Relaxed crystal structures

CuInSeS (I212121), relaxed in r2SCAN+rVV10:
{"group": "I2_12_12_1", "cell": {"a": 5.626, "b": 5.635, "c": 11.361}, "sites": [["Cu", "4c", 0, 0.25, 0.1398], ["In", "4c", 0, 0.25, 0.6274], ["Se", "4b", 0.25, 0.4628, 0], ["S", "4a", 0.2268, 0, 0.25]]}

Cu2ZnIn2S5 (Cm), relaxed in r2SCAN+rVV10:
{"group": "Cm", "cell": {"a": 20.178, "b": 3.895, "c": 5.451, "beta": 105.67}, "sites": [["Cu", "2a", 0, 0, 0], ["Cu", "2a", 0.2, 0, 0.2016], ["Zn", "2a", 0.4063, 0, 0.4149], ["In", "2a", 0.5965, 0, 0.6026], ["In", "2a", 0.8025, 0, 0.8176], ["S", "2a", 0.1006, 0, 0.3257], ["S", "2a", 0.3004, 0, 0.5296], ["S", "2a", 0.4962, 0, 0.7755], ["S", "2a", 0.7001, 0, 0.98], ["S", "2a", 0.9075, 0, 0.1755]]}

AgCd2InS4 (I-42m), relaxed in r2SCAN+rVV10:
{"group": "I-42m", "cell": {"a": 5.865, "c": 11.46}, "sites": [["Ag", "2a", 0, 0, 0], ["Cd", "4d", 0, 0.5, 0.25], ["In", "2b", 0, 0, 0.5], ["S", "8i", 0.2557, 0.2557, 0.1231]]}
